Relaxed structures: Ti4GaGe7

In Ti4GaGe7, one Ge atom in 28 (site 1 of 5) was replaced by Al, Si or Pb. All runs used one cell of 48 atoms, in which the atoms and the lattice relaxed.

Ti4GaGe7 (C2), relaxed in HSE06:
{"group": "C2", "cell": {"a": 5.169, "b": 5.17, "c": 14.399, "beta": 100.33}, "sites": [["Ga", "2a", 0, 0, 0], ["Ge", "2a", 0, 0.5001, 0], ["Ge", "2b", 0, 0.2499, 0.5], ["Ge", "2b", 0, 0.7499, 0.5], ["Ge", "4c", 0.1552, 0.5, 0.3104], ["Ge", "4c", 0.1589, 0.25, 0.8177], ["Ti", "4c", 0.1756, 0.7499, 0.8511], ["Ti", "4c", 0.1776, 0.0001, 0.3552]]}

Al substituting for Ge (site 1 of 5) in Ti4GaGe7 (C2), 1 in 28, relaxed in r2SCAN:
48
Lattice="7.3299 0.0007 0.0004 -0.0007 -7.3299 0.0004 1.8316 -1.8316 -14.2471" pbc="T T T"
Ge 3.664 -3.664 -14.244
Ti 3.663 -5.463 -12.104
Ti 7.329 -5.501 -12.129
Ti 3.664 -1.865 -12.105
Ti 7.329 -1.826 -12.129
Ge 1.854 -7.329 -11.703
Ge 5.473 -7.328 -11.703
Ge 1.814 -3.664 -11.632
Ge 5.514 -3.663 -11.632
Ge 3.664 -7.329 -9.869
Ge 7.328 -7.329 -9.878
Ge 3.664 -3.664 -9.852
Ge 7.329 -3.664 -9.825
Ti 1.83 -5.502 -9.185
Ti 5.498 -5.501 -9.183
Ti 1.83 -1.827 -9.186
Ti 5.498 -1.826 -9.183
Ge 1.831 -7.329 -7.123
Ge 5.496 -7.33 -7.121
Ge 3.662 -5.498 -7.123
Ge 7.33 -5.499 -7.122
Ge 1.831 -3.665 -7.125
Ge 5.497 -3.664 -7.123
Ge 3.662 -1.831 -7.125
Ge 7.331 -1.829 -7.123
Ti 3.659 -7.331 -5.062
Ti 7.334 -7.33 -5.06
Ti 3.659 -3.663 -5.064
Ti 7.335 -3.663 -5.063
Ge 1.831 -5.497 -4.377
Ge 5.497 -5.496 -4.395
Ge 1.832 -1.832 -4.368
Ge 5.497 -1.832 -4.422
Ge 5.497 -7.347 -2.615
Ge 5.497 -3.647 -2.615
Ge 1.832 -7.307 -2.544
Ge 1.832 -3.688 -2.543
Ti 3.698 -5.497 -2.142
Ti 7.295 -5.497 -2.142
Ti 3.659 -1.832 -2.118
Ti 7.335 -1.832 -2.117
Ga 0.009 -7.32 0
Ga 3.655 -7.32 0
Al 1.832 -5.497 0
Ge 5.497 -5.497 -0.003
Ga 0.009 -3.674 0.001
Ga 3.656 -3.673 0
Ge 5.498 -1.831 0

Al substituting for Ge (site 1 of 5) in Ti4GaGe7 (C2), 1 in 28, relaxed in PBEsol:
48
Lattice="7.2997 0.0006 0.0004 -0.0006 -7.2998 0.0004 1.824 -1.824 -14.0537" pbc="T T T"
Ge 3.649 -3.648 -14.051
Ti 7.299 -5.48 -11.948
Ti 3.649 -5.44 -11.924
Ti 3.649 -1.858 -11.925
Ti 7.299 -1.817 -11.949
Ge 1.846 -7.299 -11.549
Ge 5.451 -7.298 -11.55
Ge 1.806 -3.649 -11.491
Ge 5.491 -3.648 -11.49
Ge 3.649 -7.3 -9.707
Ge 7.298 -7.299 -9.718
Ge 3.649 -3.649 -9.696
Ge 7.299 -3.649 -9.671
Ti 1.823 -5.478 -9.071
Ti 5.475 -5.478 -9.07
Ti 1.823 -1.82 -9.073
Ti 5.475 -1.82 -9.071
Ge 1.824 -7.3 -7.026
Ge 5.473 -7.3 -7.025
Ge 3.647 -5.476 -7.026
Ge 7.3 -5.476 -7.025
Ge 1.824 -3.65 -7.028
Ge 5.474 -3.649 -7.026
Ge 3.647 -1.823 -7.028
Ge 7.301 -1.823 -7.026
Ti 3.645 -7.3 -4.982
Ti 7.303 -7.3 -4.98
Ti 3.646 -3.648 -4.983
Ti 7.303 -3.648 -4.982
Ge 5.474 -5.474 -4.357
Ge 5.474 -1.824 -4.381
Ge 1.824 -5.474 -4.346
Ge 1.824 -1.825 -4.335
Ge 5.475 -7.317 -2.562
Ge 5.475 -3.632 -2.562
Ge 1.825 -7.277 -2.504
Ge 1.825 -3.672 -2.503
Ti 3.684 -5.475 -2.129
Ti 7.265 -5.474 -2.128
Ti 3.643 -1.825 -2.105
Ti 7.306 -1.824 -2.103
Ga 0.009 -7.29 0
Ga 3.64 -7.29 0
Al 1.825 -5.475 0
Ge 5.475 -5.474 -0.002
Ga 0.009 -3.659 0.001
Ga 3.641 -3.659 0
Ge 5.475 -1.824 0

Al substituting for Ge (site 1 of 5) in Ti4GaGe7 (C2), 1 in 28, relaxed in HSE06:
48
Lattice="7.3138 0.0011 0.0003 -0.0011 -7.3138 0.0003 1.8276 -1.8276 -14.1586" pbc="T T T"
Ge 3.655 -3.655 -14.156
Ti 3.655 -5.451 -12.019
Ti 7.312 -5.489 -12.044
Ti 3.656 -1.86 -12.021
Ti 7.313 -1.821 -12.046
Ge 1.849 -7.313 -11.634
Ge 5.462 -7.312 -11.635
Ge 1.81 -3.655 -11.572
Ge 5.502 -3.655 -11.572
Ge 3.656 -7.313 -9.788
Ge 7.312 -7.313 -9.794
Ge 3.656 -3.656 -9.776
Ge 7.313 -3.655 -9.747
Ti 1.826 -5.488 -9.128
Ti 5.487 -5.488 -9.127
Ti 1.826 -1.824 -9.13
Ti 5.487 -1.823 -9.128
Ge 1.827 -7.314 -7.079
Ge 5.483 -7.314 -7.077
Ge 3.654 -5.486 -7.079
Ge 7.314 -5.486 -7.077
Ge 1.827 -3.657 -7.081
Ge 5.484 -3.656 -7.079
Ge 3.654 -1.827 -7.081
Ge 7.315 -1.826 -7.079
Ti 3.652 -7.315 -5.03
Ti 7.317 -7.314 -5.028
Ti 3.652 -3.654 -5.031
Ti 7.317 -3.654 -5.03
Ge 1.827 -5.485 -4.37
Ge 5.484 -5.484 -4.382
Ge 1.828 -1.828 -4.364
Ge 5.485 -1.828 -4.411
Ge 5.485 -7.331 -2.586
Ge 5.485 -3.639 -2.586
Ge 1.828 -7.292 -2.524
Ge 1.828 -3.679 -2.523
Ti 3.689 -5.485 -2.138
Ti 7.28 -5.485 -2.137
Ti 3.651 -1.828 -2.114
Ti 7.319 -1.827 -2.112
Ga 0.008 -7.305 0
Ga 3.648 -7.305 0
Al 1.828 -5.485 0
Ge 5.485 -5.485 -0.002
Ga 0.008 -3.665 0.001
Ga 3.648 -3.664 0
Ge 5.486 -1.827 0

Si substituting for Ge (site 1 of 5) in Ti4GaGe7 (C2), 1 in 28, relaxed in r2SCAN:
48
Lattice="7.3193 -0.0002 0.0005 0.0002 -7.3193 0.0005 1.8289 -1.8289 -14.2395" pbc="T T T"
Ge 7.319 -7.318 -14.236
Ti 3.659 -5.5 -12.142
Ti 7.318 -5.488 -12.13
Ti 3.659 -1.819 -12.142
Ti 7.318 -1.83 -12.13
Ge 1.83 -7.319 -11.647
Ge 5.488 -7.319 -11.646
Ge 1.831 -3.659 -11.639
Ge 5.486 -3.659 -11.639
Ge 3.66 -7.319 -9.843
Ge 7.319 -7.319 -9.845
Ge 3.659 -3.659 -9.843
Ge 7.319 -3.659 -9.843
Ti 1.83 -5.49 -9.182
Ti 5.489 -5.49 -9.182
Ti 1.83 -1.828 -9.183
Ti 5.488 -1.828 -9.181
Ge 1.829 -7.319 -7.119
Ge 5.489 -7.319 -7.118
Ge 3.659 -5.49 -7.119
Ge 7.319 -5.49 -7.119
Ge 1.83 -3.659 -7.121
Ge 5.489 -3.66 -7.119
Ge 3.659 -1.829 -7.119
Ge 7.319 -1.829 -7.119
Ti 3.659 -7.318 -5.056
Ti 7.32 -7.318 -5.056
Ti 3.659 -3.66 -5.057
Ti 7.32 -3.66 -5.057
Ge 1.829 -5.489 -4.395
Ge 5.489 -5.489 -4.396
Ge 1.829 -1.829 -4.394
Ge 5.489 -1.829 -4.396
Ge 1.83 -7.318 -2.592
Ge 5.489 -7.317 -2.6
Ge 1.83 -3.661 -2.592
Ge 5.489 -3.662 -2.6
Ti 3.649 -5.49 -2.096
Ti 7.33 -5.49 -2.096
Ti 3.66 -1.83 -2.108
Ti 7.318 -1.83 -2.108
Ga 0.021 -7.299 0.001
Ga 3.64 -7.299 0.001
Si 1.83 -5.489 0.001
Ga 0.021 -3.68 0
Ga 3.64 -3.68 0.001
Ge 1.83 -1.83 -0.002
Ge 5.49 -1.83 0.001

Si substituting for Ge (site 1 of 5) in Ti4GaGe7 (C2), 1 in 28, relaxed in PBEsol:
48
Lattice="7.2898 -0.0002 0.0005 0.0002 -7.2899 0.0005 1.8216 -1.8216 -14.0387" pbc="T T T"
Ge 7.289 -7.289 -14.036
Ti 3.644 -5.478 -11.955
Ti 3.644 -1.811 -11.955
Ti 7.289 -5.466 -11.944
Ti 7.289 -1.823 -11.944
Ge 1.822 -7.289 -11.497
Ge 5.466 -7.289 -11.497
Ge 1.824 -3.644 -11.49
Ge 5.464 -3.644 -11.49
Ge 3.645 -7.29 -9.682
Ge 7.289 -7.29 -9.683
Ge 3.645 -3.645 -9.681
Ge 7.289 -3.645 -9.682
Ti 1.823 -5.467 -9.065
Ti 5.466 -5.468 -9.065
Ti 1.823 -1.821 -9.065
Ti 5.466 -1.821 -9.064
Ge 1.822 -7.29 -7.019
Ge 5.467 -7.29 -7.018
Ge 3.644 -5.467 -7.019
Ge 7.289 -5.468 -7.019
Ge 1.822 -3.645 -7.02
Ge 5.467 -3.645 -7.019
Ge 3.644 -1.822 -7.019
Ge 7.29 -1.822 -7.019
Ti 3.644 -7.289 -4.973
Ti 7.291 -7.289 -4.972
Ti 3.644 -3.645 -4.973
Ti 7.29 -3.645 -4.973
Ge 1.822 -5.467 -4.356
Ge 5.467 -5.467 -4.356
Ge 1.822 -1.822 -4.354
Ge 5.467 -1.822 -4.356
Ge 1.823 -7.289 -2.541
Ge 5.467 -7.287 -2.548
Ge 1.822 -3.646 -2.541
Ge 5.467 -3.648 -2.548
Ti 3.634 -5.467 -2.083
Ti 7.301 -5.468 -2.083
Ti 3.646 -1.823 -2.094
Ti 7.288 -1.823 -2.094
Ga 0.02 -7.27 0
Ga 3.626 -7.27 0.001
Si 1.823 -5.467 0
Ga 0.02 -3.664 0
Ga 3.626 -3.664 0
Ge 1.823 -1.822 -0.002
Ge 5.468 -1.822 0

Si substituting for Ge (site 1 of 5) in Ti4GaGe7 (C2), 1 in 28, relaxed in HSE06:
48
Lattice="7.3032 0.0001 0.0006 -0.0001 -7.3032 0.0006 1.8246 -1.8246 -14.1457" pbc="T T T"
Ge 7.302 -7.302 -14.142
Ti 3.65 -5.487 -12.054
Ti 3.65 -1.815 -12.054
Ti 7.302 -5.476 -12.041
Ti 7.302 -1.826 -12.041
Ge 1.825 -7.302 -11.581
Ge 5.475 -7.302 -11.581
Ge 1.827 -3.651 -11.573
Ge 5.474 -3.651 -11.573
Ge 3.651 -7.302 -9.761
Ge 7.302 -7.302 -9.763
Ge 3.651 -3.651 -9.76
Ge 7.303 -3.651 -9.76
Ti 1.826 -5.477 -9.124
Ti 5.476 -5.477 -9.123
Ti 1.826 -1.824 -9.124
Ti 5.476 -1.824 -9.123
Ge 1.825 -7.303 -7.072
Ge 5.477 -7.302 -7.071
Ge 3.65 -5.477 -7.072
Ge 7.303 -5.477 -7.072
Ge 1.825 -3.651 -7.074
Ge 5.476 -3.652 -7.072
Ge 3.65 -1.825 -7.073
Ge 7.303 -1.825 -7.072
Ti 3.651 -7.302 -5.021
Ti 7.304 -7.302 -5.02
Ti 3.651 -3.651 -5.021
Ti 7.304 -3.651 -5.022
Ge 1.825 -5.477 -4.383
Ge 5.477 -5.477 -4.384
Ge 1.825 -1.825 -4.382
Ge 5.477 -1.825 -4.384
Ge 1.826 -7.302 -2.564
Ge 5.477 -7.301 -2.571
Ge 1.826 -3.653 -2.564
Ge 5.477 -3.654 -2.572
Ti 3.641 -5.478 -2.091
Ti 7.313 -5.478 -2.091
Ti 3.652 -1.826 -2.104
Ti 7.302 -1.826 -2.104
Ga 0.019 -7.284 0.001
Ga 3.632 -7.284 0.001
Si 1.826 -5.477 0.001
Ga 0.019 -3.671 0
Ga 3.632 -3.671 0.001
Ge 1.826 -1.826 -0.002
Ge 5.478 -1.826 0.001

Pb substituting for Ge (site 1 of 5) in Ti4GaGe7 (C2), 1 in 28, relaxed in r2SCAN:
48
Lattice="7.364 -0.0002 0.0005 0.0002 -7.364 0.0005 1.8401 -1.8401 -14.3245" pbc="T T T"
Ge 3.681 -3.681 -14.319
Ti 7.363 -5.527 -12.189
Ti 7.363 -1.837 -12.19
Ti 3.681 -5.473 -12.134
Ti 3.681 -1.891 -12.135
Ge 1.842 -7.363 -11.653
Ge 5.52 -7.364 -11.652
Ge 1.824 -3.682 -11.678
Ge 5.539 -3.681 -11.678
Ge 3.682 -7.364 -9.871
Ge 7.364 -7.364 -9.864
Ge 3.682 -3.682 -9.883
Ge 7.364 -3.682 -9.871
Ti 1.838 -5.522 -9.218
Ti 5.525 -5.522 -9.219
Ti 1.838 -1.841 -9.219
Ti 5.525 -1.841 -9.222
Ge 1.841 -7.363 -7.162
Ge 5.523 -7.365 -7.162
Ge 3.682 -5.522 -7.162
Ge 7.363 -5.522 -7.159
Ge 1.84 -3.682 -7.161
Ge 5.524 -3.681 -7.162
Ge 3.682 -1.842 -7.164
Ge 7.362 -1.842 -7.162
Ti 3.683 -7.367 -5.105
Ti 7.364 -7.367 -5.104
Ti 3.683 -3.679 -5.105
Ti 7.364 -3.679 -5.102
Ge 1.841 -5.523 -4.452
Ge 1.841 -1.84 -4.459
Ge 5.523 -1.84 -4.453
Ge 5.523 -5.523 -4.44
Ge 1.841 -7.362 -2.671
Ge 1.841 -3.684 -2.671
Ge 5.523 -7.381 -2.646
Ge 5.523 -3.666 -2.646
Ti 3.732 -5.523 -2.189
Ti 7.314 -5.524 -2.188
Ti 3.678 -1.841 -2.135
Ti 7.367 -1.841 -2.134
Pb 1.842 -5.523 0.001
Ge 5.524 -5.523 -0.004
Ga 3.752 -3.613 0.001
Ga 7.295 -3.613 0.002
Ge 5.524 -1.841 0.001
Ga 3.752 -0.069 -0.001
Ga 7.295 -0.069 0.001

Pb substituting for Ge (site 1 of 5) in Ti4GaGe7 (C2), 1 in 28, relaxed in PBEsol:
48
Lattice="7.3338 -0.0003 0.0005 0.0003 -7.3339 0.0005 1.8326 -1.8326 -14.121" pbc="T T T"
Ge 3.666 -3.666 -14.117
Ti 7.333 -5.506 -12
Ti 7.333 -1.828 -12
Ti 3.666 -5.45 -11.948
Ti 3.666 -1.883 -11.949
Ge 1.834 -7.333 -11.502
Ge 5.498 -7.333 -11.502
Ge 1.815 -3.666 -11.527
Ge 5.517 -3.666 -11.526
Ge 3.667 -7.334 -9.708
Ge 7.334 -7.334 -9.702
Ge 3.666 -3.667 -9.72
Ge 7.334 -3.667 -9.708
Ti 1.831 -5.499 -9.1
Ti 5.502 -5.499 -9.101
Ti 1.83 -1.833 -9.101
Ti 5.502 -1.833 -9.104
Ge 1.833 -7.333 -7.06
Ge 5.5 -7.334 -7.06
Ge 3.667 -5.5 -7.06
Ge 7.333 -5.499 -7.057
Ge 1.833 -3.666 -7.06
Ge 5.501 -3.666 -7.06
Ge 3.667 -1.834 -7.062
Ge 7.332 -1.835 -7.06
Ti 3.667 -7.336 -5.019
Ti 7.333 -7.336 -5.018
Ti 3.667 -3.664 -5.019
Ti 7.333 -3.665 -5.016
Ge 1.833 -5.5 -4.412
Ge 5.5 -5.5 -4.4
Ge 1.833 -1.833 -4.418
Ge 5.5 -1.833 -4.412
Ge 5.5 -7.351 -2.593
Ge 1.834 -7.333 -2.618
Ge 1.833 -3.668 -2.618
Ge 5.5 -3.65 -2.593
Ti 3.716 -5.5 -2.172
Ti 7.284 -5.501 -2.171
Ti 3.661 -1.834 -2.12
Ti 7.339 -1.834 -2.12
Pb 1.834 -5.5 0
Ge 5.501 -5.5 -0.003
Ga 3.734 -3.6 0
Ga 7.267 -3.6 0.002
Ge 5.501 -1.833 0
Ga 3.734 -0.067 -0.001
Ga 7.267 -0.067 0.001

Pb substituting for Ge (site 1 of 5) in Ti4GaGe7 (C2), 1 in 28, relaxed in HSE06:
48
Lattice="7.3469 0.0002 0.0005 -0.0002 -7.3469 0.0005 1.8357 -1.8357 -14.2285" pbc="T T T"
Ge 3.672 -3.672 -14.224
Ti 7.345 -5.513 -12.1
Ti 7.346 -1.833 -12.101
Ti 3.672 -5.463 -12.046
Ti 3.672 -1.883 -12.047
Ge 1.836 -7.346 -11.585
Ge 5.508 -7.346 -11.585
Ge 1.82 -3.673 -11.615
Ge 5.524 -3.672 -11.615
Ge 3.673 -7.346 -9.788
Ge 7.346 -7.346 -9.778
Ge 3.673 -3.673 -9.804
Ge 7.347 -3.673 -9.79
Ti 1.833 -5.509 -9.16
Ti 5.513 -5.509 -9.16
Ti 1.833 -1.836 -9.16
Ti 5.513 -1.836 -9.163
Ge 1.836 -7.346 -7.114
Ge 5.509 -7.347 -7.113
Ge 3.673 -5.509 -7.114
Ge 7.345 -5.509 -7.112
Ge 1.835 -3.673 -7.114
Ge 5.51 -3.672 -7.114
Ge 3.674 -1.837 -7.116
Ge 7.345 -1.838 -7.114
Ti 3.674 -7.349 -5.068
Ti 7.346 -7.349 -5.067
Ti 3.674 -3.67 -5.068
Ti 7.347 -3.669 -5.065
Ge 1.836 -5.51 -4.44
Ge 5.51 -5.51 -4.424
Ge 1.836 -1.836 -4.449
Ge 5.51 -1.836 -4.438
Ge 5.509 -7.362 -2.613
Ge 1.836 -7.346 -2.643
Ge 1.836 -3.674 -2.643
Ge 5.51 -3.658 -2.613
Ti 3.72 -5.51 -2.182
Ti 7.299 -5.51 -2.18
Ti 3.67 -1.837 -2.128
Ti 7.35 -1.837 -2.127
Pb 1.837 -5.51 0.001
Ge 5.51 -5.51 -0.004
Ga 3.74 -3.607 0.001
Ga 7.281 -3.607 0.002
Ge 5.51 -1.836 0.001
Ga 3.74 -0.066 -0.001
Ga 7.281 -0.066 0.001
